Relaxed structures from a DFT study of hexafluoroacetylacetone (enol) adsorbed on TiN(111), with a full layer of O in the places of the next N

They can include metastable forms and reference structures, such as a clean host or a free molecule. Learned potentials proposed many of the starting structures, and made any amorphous part.

A slab (C5F6H2N36O26Ti48), relaxed in r2SCAN+rVV10 with the first 48 atoms held:
123
Lattice="10.3475 0 0 -5.1737 8.9612 0 0 0 30" pbc="T T F"
O 1.725 0 5
O 6.898 0 5
O -0.862 1.494 5
O 4.311 1.494 5
O 1.725 2.987 5
O 6.898 2.987 5
O -0.862 4.481 5
O 4.311 4.481 5
O -3.449 5.974 5
O 1.725 5.974 5
O -0.862 7.468 5
O 4.311 7.468 5
Ti 3.449 0 5.95
Ti 8.623 0 5.95
Ti 0.862 1.494 5.95
Ti 6.036 1.494 5.95
Ti -1.725 2.987 5.95
Ti 3.449 2.987 5.95
Ti 0.862 4.481 5.95
Ti 6.036 4.481 5.95
Ti -1.725 5.974 5.95
Ti 3.449 5.974 5.95
Ti -4.311 7.468 5.95
Ti 0.862 7.468 5.95
N 0 0 7.17
N 5.174 0 7.17
N 2.587 1.494 7.17
N 7.761 1.494 7.17
N 0 2.987 7.17
N 5.174 2.987 7.17
N -2.587 4.481 7.17
N 2.587 4.481 7.17
N 0 5.974 7.17
N 5.174 5.974 7.17
N -2.587 7.468 7.17
N 2.587 7.468 7.17
Ti 1.725 0 8.389
Ti 6.898 0 8.389
Ti -0.862 1.494 8.389
Ti 4.311 1.494 8.389
Ti 1.725 2.987 8.389
Ti 6.898 2.987 8.389
Ti -0.862 4.481 8.389
Ti 4.311 4.481 8.389
Ti -3.449 5.974 8.389
Ti 1.725 5.974 8.389
Ti -0.862 7.468 8.389
Ti 4.311 7.468 8.389
N 8.631 0.003 9.612
N 0.861 1.487 9.615
N 6.037 1.496 9.615
N -1.716 2.976 9.601
N 3.459 3.003 9.598
N 0.863 4.484 9.615
N 6.036 4.49 9.611
N -1.728 5.982 9.611
N 3.458 5.98 9.611
N -4.309 7.47 9.603
N 0.847 7.469 9.6
N -1.731 8.956 9.613
Ti 2.61 1.533 10.764
Ti 7.779 1.491 10.827
Ti 0.001 2.972 10.82
Ti 5.175 3.016 10.821
Ti -2.565 4.451 10.769
Ti 2.611 4.495 10.816
Ti -0.017 5.99 10.829
Ti 2.549 7.475 10.764
Ti -0.018 8.954 10.82
Ti 5.202 6.02 10.873
Ti -2.633 7.471 10.875
Ti -5.146 8.923 10.87
N 1.761 0.059 12.006
N 4.314 1.505 12.05
N 1.733 2.993 12.049
N -3.416 5.927 12.009
N 4.247 7.471 12
N -0.858 1.493 12.061
N 6.909 2.986 12.058
N -0.861 4.474 12.06
N 4.313 4.484 12.051
N 1.717 5.979 12.052
N -0.862 7.473 12.059
N 1.719 8.96 12.057
Ti 0.868 1.414 13.25
Ti 6.053 4.548 13.219
Ti -1.782 6.015 13.238
Ti 3.504 6.021 13.218
Ti -1.787 8.935 13.24
Ti -1.727 3.024 13.339
Ti 3.446 2.977 13.339
Ti 0.888 7.488 13.336
Ti 3.528 8.924 13.252
Ti 6.052 1.502 13.379
Ti 0.864 4.492 13.392
O 5.191 0.015 14.208
O 2.59 1.503 14.213
O 7.753 1.498 14.213
O 0.008 3.003 14.209
O 5.172 2.974 14.207
O 2.578 4.471 14.197
O 7.755 4.489 14.234
O 0.013 5.97 14.203
O 2.593 7.465 14.226
O 0.005 0.002 14.3
O 5.144 5.955 14.329
O -2.543 7.484 14.352
Ti 6.053 7.402 15.097
F 1.911 0.367 16.655
F 1.384 5.27 16.731
O 6.152 6.82 16.882
C 5.304 7.89 17.018
F 1.173 7.393 17.133
H 4.926 5.465 17.239
C 3.904 7.687 17.206
H 3.261 8.556 17.23
F 0.011 1.262 17.262
O 3.97 5.287 17.332
C 3.332 6.459 17.309
C 0.8 0.197 17.44
C 1.844 6.284 17.478
F 1.229 0.206 18.708
F 1.537 6.003 18.757

A slab (C5F6H2N36O26Ti48), relaxed in r2SCAN+rVV10 with the first 48 atoms held:
123
Lattice="10.3475 0 0 -5.1737 8.9612 0 0 0 30" pbc="T T F"
O 1.725 0 5
O 6.898 0 5
O -0.862 1.494 5
O 4.311 1.494 5
O 1.725 2.987 5
O 6.898 2.987 5
O -0.862 4.481 5
O 4.311 4.481 5
O -3.449 5.974 5
O 1.725 5.974 5
O -0.862 7.468 5
O 4.311 7.468 5
Ti 3.449 0 5.95
Ti 8.623 0 5.95
Ti 0.862 1.494 5.95
Ti 6.036 1.494 5.95
Ti -1.725 2.987 5.95
Ti 3.449 2.987 5.95
Ti 0.862 4.481 5.95
Ti 6.036 4.481 5.95
Ti -1.725 5.974 5.95
Ti 3.449 5.974 5.95
Ti -4.311 7.468 5.95
Ti 0.862 7.468 5.95
N 0 0 7.17
N 5.174 0 7.17
N 2.587 1.494 7.17
N 7.761 1.494 7.17
N 0 2.987 7.17
N 5.174 2.987 7.17
N -2.587 4.481 7.17
N 2.587 4.481 7.17
N 0 5.974 7.17
N 5.174 5.974 7.17
N -2.587 7.468 7.17
N 2.587 7.468 7.17
Ti 1.725 0 8.389
Ti 6.898 0 8.389
Ti -0.862 1.494 8.389
Ti 4.311 1.494 8.389
Ti 1.725 2.987 8.389
Ti 6.898 2.987 8.389
Ti -0.862 4.481 8.389
Ti 4.311 4.481 8.389
Ti -3.449 5.974 8.389
Ti 1.725 5.974 8.389
Ti -0.862 7.468 8.389
Ti 4.311 7.468 8.389
N 8.629 0.002 9.613
N 0.861 1.487 9.615
N 6.037 1.496 9.617
N -1.717 2.977 9.595
N 3.457 3 9.595
N 0.863 4.484 9.618
N 6.036 4.488 9.614
N -1.726 5.981 9.614
N 3.456 5.977 9.613
N -4.31 7.469 9.604
N 0.848 7.469 9.596
N -1.729 8.957 9.616
Ti 2.61 1.533 10.777
Ti 7.785 1.497 10.831
Ti -0.008 2.967 10.822
Ti 5.164 3.014 10.825
Ti -2.563 4.449 10.778
Ti 2.614 4.484 10.826
Ti -0.01 5.997 10.834
Ti 2.546 7.469 10.777
Ti -0.012 8.945 10.828
Ti 5.201 6.024 10.877
Ti -2.636 7.472 10.877
Ti -5.145 8.92 10.873
N 1.753 0.047 12.017
N -3.418 5.932 12.015
N 4.259 7.472 12.011
N -0.863 1.5 12.055
N 4.31 1.506 12.057
N 1.736 2.993 12.055
N 6.908 2.984 12.057
N -0.861 4.473 12.06
N 4.311 4.479 12.057
N 1.717 5.983 12.058
N -0.858 7.47 12.062
N 1.716 8.958 12.061
Ti 0.886 1.462 13.204
Ti 6.061 4.524 13.203
Ti -1.766 5.996 13.222
Ti 3.472 6.015 13.202
Ti 3.478 8.932 13.203
Ti -1.767 8.959 13.218
Ti 6.052 1.506 13.35
Ti 0.864 4.498 13.342
Ti -1.716 3.014 13.369
Ti 3.449 2.985 13.377
Ti 0.88 7.486 13.373
O 5.183 0.012 14.215
O 2.587 1.5 14.237
O 7.758 1.505 14.217
O 0.001 2.997 14.22
O 5.169 2.979 14.223
O -2.584 4.479 14.229
O 2.582 4.471 14.225
O 0.014 5.973 14.222
O 2.591 7.466 14.241
O 5.17 5.976 14.348
O -0.006 0.017 14.361
O -2.564 7.472 14.387
Ti 6.029 7.469 14.907
F 6.736 5.098 16.778
O 5.627 7.531 16.774
F 0.635 7.823 16.818
H 4.15 8.782 16.753
O 3.203 8.801 16.986
C 5.036 6.563 17.446
C 2.862 7.654 17.543
C 5.943 5.417 17.82
C 3.701 6.589 17.807
C 1.397 7.63 17.902
F 5.262 4.328 18.183
H 3.288 5.73 18.313
F 1.05 6.463 18.457
F 6.755 5.758 18.839
F 1.108 8.608 18.777

A slab (C5F6H2N36O26Ti48), relaxed in r2SCAN+rVV10 with the first 48 atoms held:
123
Lattice="10.3475 0 0 -5.1737 8.9612 0 0 0 30" pbc="T T F"
O 1.725 0 5
O 6.898 0 5
O -0.862 1.494 5
O 4.311 1.494 5
O 1.725 2.987 5
O 6.898 2.987 5
O -0.862 4.481 5
O 4.311 4.481 5
O -3.449 5.974 5
O 1.725 5.974 5
O -0.862 7.468 5
O 4.311 7.468 5
Ti 3.449 0 5.95
Ti 8.623 0 5.95
Ti 0.862 1.494 5.95
Ti 6.036 1.494 5.95
Ti -1.725 2.987 5.95
Ti 3.449 2.987 5.95
Ti 0.862 4.481 5.95
Ti 6.036 4.481 5.95
Ti -1.725 5.974 5.95
Ti 3.449 5.974 5.95
Ti -4.311 7.468 5.95
Ti 0.862 7.468 5.95
N 0 0 7.17
N 5.174 0 7.17
N 2.587 1.494 7.17
N 7.761 1.494 7.17
N 0 2.987 7.17
N 5.174 2.987 7.17
N -2.587 4.481 7.17
N 2.587 4.481 7.17
N 0 5.974 7.17
N 5.174 5.974 7.17
N -2.587 7.468 7.17
N 2.587 7.468 7.17
Ti 1.725 0 8.389
Ti 6.898 0 8.389
Ti -0.862 1.494 8.389
Ti 4.311 1.494 8.389
Ti 1.725 2.987 8.389
Ti 6.898 2.987 8.389
Ti -0.862 4.481 8.389
Ti 4.311 4.481 8.389
Ti -3.449 5.974 8.389
Ti 1.725 5.974 8.389
Ti -0.862 7.468 8.389
Ti 4.311 7.468 8.389
N 3.45 0.001 9.61
N 8.624 0.001 9.61
N 0.862 1.496 9.609
N 6.036 1.494 9.61
N -1.725 2.989 9.608
N 3.449 2.989 9.609
N 0.863 4.482 9.609
N 6.037 4.482 9.609
N -1.724 5.976 9.608
N 3.451 5.976 9.609
N -4.31 7.469 9.608
N 0.863 7.468 9.609
Ti 0.003 0.002 10.82
Ti 5.175 0 10.819
Ti 2.587 1.496 10.818
Ti 7.761 1.497 10.817
Ti -0.002 2.991 10.818
Ti 5.174 2.99 10.819
Ti -2.585 4.483 10.82
Ti 2.59 4.484 10.818
Ti 0 5.977 10.822
Ti 5.176 5.978 10.821
Ti -2.586 7.469 10.821
Ti 2.588 7.469 10.818
N 1.726 0.003 12.059
N 6.898 0.002 12.059
N -0.861 1.495 12.057
N 4.313 1.496 12.058
N 1.726 2.989 12.057
N 6.899 2.987 12.057
N -0.861 4.481 12.058
N 4.31 4.482 12.059
N -3.449 5.976 12.057
N 1.725 5.978 12.059
N -0.86 7.471 12.059
N 4.312 7.47 12.058
Ti 3.454 0.009 13.299
Ti 8.63 0.01 13.302
Ti 0.869 1.504 13.307
Ti 6.042 1.505 13.31
Ti -1.717 3.001 13.301
Ti 3.457 3.003 13.313
Ti 0.866 4.494 13.299
Ti 6.041 4.495 13.293
Ti -1.718 5.983 13.288
Ti 3.457 5.987 13.302
Ti -4.303 7.481 13.301
Ti 0.866 7.477 13.309
O 0 0.004 14.226
O 5.175 0.003 14.227
O 2.586 1.503 14.219
O 7.76 1.491 14.219
O 0.003 2.988 14.225
O 5.173 2.985 14.221
O 2.586 4.482 14.227
O 7.756 4.475 14.233
O 0 5.974 14.233
O 5.175 5.98 14.229
O -2.583 7.464 14.231
O 2.587 7.47 14.229
F 2.968 0.113 16.647
F 8.654 2.851 16.722
F 6.586 2.198 16.837
O 5.796 4.727 16.934
H 5.792 6.33 16.9
O -4.04 7.198 16.981
F -0.594 7.679 17.05
C 7 4.523 17.119
C -2.364 5.55 17.225
C -2.796 6.842 17.158
C 7.468 3.067 17.316
H -1.318 5.321 17.36
C -1.85 8.012 17.371
F 7.625 2.829 18.631
F -1.865 8.373 18.665

A slab (C5F6H2N36O26Ti48), relaxed in rev-vdW-DF2 with the first 48 atoms held:
123
Lattice="10.362 0 0 -5.181 8.9737 0 0 0 30.042" pbc="T T F"
O 1.727 0 5.007
O 6.908 0 5.007
O -0.863 1.496 5.007
O 4.317 1.496 5.007
O 1.727 2.991 5.007
O 6.908 2.991 5.007
O -0.863 4.487 5.007
O 4.317 4.487 5.007
O -3.454 5.982 5.007
O 1.727 5.982 5.007
O -0.863 7.479 5.007
O 4.317 7.479 5.007
Ti 3.454 0 5.958
Ti 8.635 0 5.958
Ti 0.863 1.496 5.958
Ti 6.045 1.496 5.958
Ti -1.727 2.991 5.958
Ti 3.454 2.991 5.958
Ti 0.863 4.487 5.958
Ti 6.045 4.487 5.958
Ti -1.727 5.982 5.958
Ti 3.454 5.982 5.958
Ti -4.317 7.479 5.958
Ti 0.863 7.479 5.958
N 0 0 7.18
N 5.181 0 7.18
N 2.591 1.496 7.18
N 7.772 1.496 7.18
N 0 2.991 7.18
N 5.181 2.991 7.18
N -2.591 4.487 7.18
N 2.591 4.487 7.18
N 0 5.982 7.18
N 5.181 5.982 7.18
N -2.591 7.479 7.18
N 2.591 7.479 7.18
Ti 1.727 0 8.401
Ti 6.908 0 8.401
Ti -0.863 1.496 8.401
Ti 4.317 1.496 8.401
Ti 1.727 2.991 8.401
Ti 6.908 2.991 8.401
Ti -0.863 4.487 8.401
Ti 4.317 4.487 8.401
Ti -3.454 5.982 8.401
Ti 1.727 5.982 8.401
Ti -0.863 7.479 8.401
Ti 4.317 7.479 8.401
N 8.643 0.003 9.625
N 0.862 1.49 9.627
N 6.045 1.498 9.628
N -1.719 2.98 9.612
N 3.463 3.007 9.611
N 0.864 4.49 9.629
N 6.045 4.496 9.624
N -1.73 5.99 9.624
N 3.462 5.988 9.624
N -4.315 7.48 9.616
N 0.848 7.48 9.611
N -1.733 8.969 9.626
Ti 2.613 1.534 10.783
Ti 7.789 1.494 10.845
Ti 0 2.977 10.837
Ti 5.181 3.018 10.838
Ti -2.569 4.457 10.788
Ti 2.614 4.5 10.833
Ti -0.015 6 10.845
Ti 2.552 7.484 10.784
Ti -0.018 8.965 10.836
Ti 5.208 6.027 10.883
Ti -2.634 7.481 10.885
Ti -5.155 8.937 10.88
N 1.76 0.054 12.023
N -3.424 5.941 12.027
N 4.259 7.481 12.018
N 6.903 -0.001 12.073
N -0.861 1.497 12.075
N 4.319 1.506 12.067
N 1.735 2.997 12.066
N 6.917 2.991 12.074
N -0.863 4.482 12.076
N 4.319 4.49 12.067
N 1.72 5.987 12.068
N -0.863 7.483 12.074
Ti 6.063 4.546 13.232
Ti 3.5 6.029 13.229
Ti 0.869 1.426 13.259
Ti -1.78 6.017 13.251
Ti 3.524 8.941 13.262
Ti -1.784 8.954 13.251
Ti 6.059 1.504 13.388
Ti -1.729 3.026 13.363
Ti 3.45 2.983 13.364
Ti 0.864 4.5 13.397
Ti 0.888 7.499 13.355
O 5.194 0.012 14.238
O 2.591 1.502 14.241
O 7.766 1.5 14.244
O 0.006 3.004 14.238
O 5.177 2.981 14.238
O 2.584 4.479 14.23
O 0.012 5.981 14.234
O 7.765 4.496 14.263
O 2.599 7.475 14.256
O -5.174 8.971 14.332
O 5.158 5.974 14.361
O -2.563 7.492 14.383
Ti 6.057 7.426 15.102
F 1.869 0.471 16.771
F 1.371 5.241 16.884
O 6.138 6.898 16.929
C 5.274 7.947 17.096
F -0.083 1.323 17.325
H 4.958 5.527 17.278
F 1.137 7.38 17.284
C 3.881 7.726 17.287
H 3.222 8.591 17.339
O 3.996 5.32 17.402
C 3.327 6.476 17.399
C 0.736 0.269 17.518
C 1.84 6.274 17.614
F 1.121 0.274 18.816
F 1.582 5.996 18.918

A slab (C5F6H2N36O26Ti48), relaxed in vdW-DF2 with the first 48 atoms held:
123
Lattice="10.6041 0 0 -5.3021 9.1834 0 0 0 30.744" pbc="T T F"
O 1.768 0 5.124
O 7.069 0 5.124
O -0.883 1.531 5.124
O 4.418 1.531 5.124
O 1.768 3.061 5.124
O 7.069 3.061 5.124
O -0.883 4.592 5.124
O 4.418 4.592 5.124
O -3.535 6.122 5.124
O 1.768 6.122 5.124
O -0.883 7.653 5.124
O 4.418 7.653 5.124
Ti 3.534 0 6.098
Ti 8.837 0 6.098
Ti 0.883 1.531 6.098
Ti 6.186 1.531 6.098
Ti -1.768 3.061 6.098
Ti 3.534 3.061 6.098
Ti 0.883 4.592 6.098
Ti 6.186 4.592 6.098
Ti -1.768 6.122 6.098
Ti 3.534 6.122 6.098
Ti -4.418 7.653 6.098
Ti 0.883 7.653 6.098
N 0 0 7.348
N 5.302 0 7.348
N 2.651 1.531 7.348
N 7.953 1.531 7.348
N 0 3.061 7.348
N 5.302 3.061 7.348
N -2.651 4.592 7.348
N 2.651 4.592 7.348
N 0 6.122 7.348
N 5.302 6.122 7.348
N -2.651 7.653 7.348
N 2.651 7.653 7.348
Ti 1.768 0 8.597
Ti 7.069 0 8.597
Ti -0.883 1.531 8.597
Ti 4.418 1.531 8.597
Ti 1.768 3.061 8.597
Ti 7.069 3.061 8.597
Ti -0.883 4.592 8.597
Ti 4.418 4.592 8.597
Ti -3.535 6.122 8.597
Ti 1.768 6.122 8.597
Ti -0.883 7.653 8.597
Ti 4.418 7.653 8.597
N 8.842 0.002 9.849
N -1.758 3.049 9.835
N 3.544 3.077 9.833
N 6.187 4.599 9.848
N -1.771 6.127 9.849
N 3.54 6.129 9.848
N -4.417 7.654 9.833
N 0.867 7.655 9.835
N -1.773 9.18 9.85
N 0.882 1.526 9.851
N 6.186 1.532 9.856
N 0.884 4.594 9.857
Ti 2.68 1.582 11.032
Ti -2.626 4.548 11.036
Ti 2.598 7.659 11.032
Ti 7.978 1.529 11.098
Ti -0.004 3.038 11.09
Ti 5.294 3.096 11.092
Ti 2.682 4.603 11.088
Ti -0.019 6.146 11.1
Ti 5.339 6.183 11.146
Ti -2.715 7.655 11.15
Ti -5.267 9.13 11.143
Ti -0.026 9.167 11.089
N 1.809 0.067 12.288
N 4.417 1.547 12.342
N 1.782 3.068 12.339
N 4.422 4.599 12.345
N -3.497 6.067 12.293
N 1.758 6.131 12.346
N 4.344 7.656 12.284
N -0.877 1.525 12.353
N 7.083 3.061 12.352
N -0.887 4.579 12.354
N -0.889 7.658 12.352
N 1.756 9.176 12.351
Ti 6.193 4.671 13.534
Ti 3.605 6.171 13.532
Ti 0.881 1.437 13.562
Ti -1.833 6.178 13.553
Ti -1.837 9.144 13.555
Ti 3.633 9.148 13.568
Ti 6.207 1.541 13.689
Ti 3.522 3.034 13.74
Ti -1.775 3.117 13.734
Ti 0.885 4.61 13.708
Ti 0.93 7.681 13.728
O 5.322 0.01 14.542
O 7.95 1.544 14.545
O 5.29 3.046 14.543
O 0.001 3.08 14.542
O 2.643 4.574 14.535
O 0.019 6.125 14.534
O 2.652 1.541 14.559
O 7.949 4.597 14.578
O 2.656 7.653 14.571
O -5.287 9.169 14.641
O 5.285 6.127 14.677
O -2.634 7.669 14.698
Ti 6.204 7.592 15.472
F 1.951 0.46 17.166
F 1.444 5.569 17.165
O 6.308 7.06 17.313
C 5.447 8.136 17.478
H 5.036 5.639 17.737
F 1.274 7.707 17.713
C 4.043 7.928 17.7
H 3.412 8.804 17.748
F -0.012 1.318 17.773
O 4.069 5.495 17.828
C 3.446 6.702 17.814
C 0.807 0.233 17.931
C 1.947 6.544 17.989
F 1.217 0.211 19.24
F 1.632 6.182 19.277
